Relaxed structures: GaN/Al0.625Ga0.375N on GaN(0001)

Each layer is strained to the substrate's lattice, and an alloy is one quasirandom cell.

A superlattice of the two layers (Al14Ga34N48), relaxed in r2SCAN:
96
Lattice="6.364 0 0 -3.182 5.5114 0 0 0 30.5886" pbc="T T T"
N 0 1.831 0.615
N 3.182 1.831 0.615
N -1.591 4.593 0.68
N 1.591 4.593 0.68
Ga 1.591 0.925 1.281
Ga 4.773 0.925 1.281
Ga 0 3.662 1.285
Ga 3.182 3.662 1.285
N 1.591 0.921 3.238
N 4.773 0.921 3.238
N 0 3.669 3.241
N 3.182 3.669 3.241
Ga 0 1.835 3.875
Ga 3.182 1.835 3.875
Ga -1.591 4.592 3.866
Ga 1.591 4.592 3.866
N 0 1.836 5.831
N 3.182 1.836 5.831
N -1.591 4.593 5.825
N 1.591 4.593 5.825
Ga 1.591 0.917 6.461
Ga 4.773 0.917 6.461
Ga 0 3.674 6.458
Ga 3.182 3.674 6.458
N 1.591 0.918 8.417
N 4.773 0.918 8.417
N 0 3.675 8.415
N 3.182 3.675 8.415
Ga 0 1.838 9.045
Ga 3.182 1.838 9.045
Ga -1.591 4.592 9.048
Ga 1.591 4.592 9.048
N 0 1.838 11.001
N 3.182 1.838 11.001
N -1.591 4.592 11.006
N 1.591 4.592 11.006
Ga 1.591 0.92 11.631
Ga 4.773 0.92 11.631
Ga 0 3.673 11.638
Ga 3.182 3.673 11.638
N 1.591 0.922 13.585
N 4.773 0.922 13.585
N 0 3.672 13.598
N 3.182 3.672 13.598
Ga 0 1.832 14.228
Ga 3.182 1.832 14.228
Ga -1.591 4.599 14.222
Ga 1.591 4.599 14.222
N 0 1.794 16.193
N 3.182 1.794 16.193
N -1.591 4.639 16.178
N 1.591 4.639 16.178
Al 1.591 0.925 16.783
Al 4.773 0.925 16.783
Ga 0 3.674 16.773
Ga 3.182 3.674 16.773
N 1.591 0.959 18.687
N 4.773 0.959 18.687
N 0 3.639 18.716
N 3.182 3.639 18.716
Al 0 1.835 19.288
Al 3.182 1.835 19.288
Ga -1.591 4.598 19.314
Ga 1.591 4.598 19.314
N 0 1.877 21.18
N 3.182 1.877 21.18
N -1.591 4.555 21.269
N 1.591 4.555 21.269
Ga 1.591 0.929 21.82
Ga 4.773 0.929 21.82
Al 0 3.667 21.828
Al 3.182 3.667 21.828
N 0 3.667 23.726
N 3.182 3.667 23.726
N 1.591 0.924 23.768
N 4.773 0.924 23.768
Al 0 1.838 24.321
Al 3.182 1.838 24.321
Al -1.591 4.59 24.297
Al 1.591 4.59 24.297
N 0 1.796 26.206
N 3.182 1.796 26.206
N -1.591 4.634 26.184
N 1.591 4.634 26.184
Al 1.591 0.922 26.798
Al 4.773 0.922 26.798
Ga 0 3.673 26.799
Ga 3.182 3.673 26.799
N 1.591 0.96 28.699
N 4.773 0.96 28.699
N 0 3.635 28.74
N 3.182 3.635 28.74
Al 0 1.828 29.306
Al 3.182 1.828 29.306
Ga -1.591 4.601 29.324
Ga 1.591 4.601 29.324
